Relaxed crystal structures

ZrMoN2 (R-3m), relaxed in r2SCAN:
{"group": "R-3m", "cell": {"a": 3.194, "c": 14.974}, "sites": [["Zr", "3a", 0, 0, 0], ["Mo", "3b", 0, 0, 0.5], ["N", "6c", 0, 0, 0.25]]}
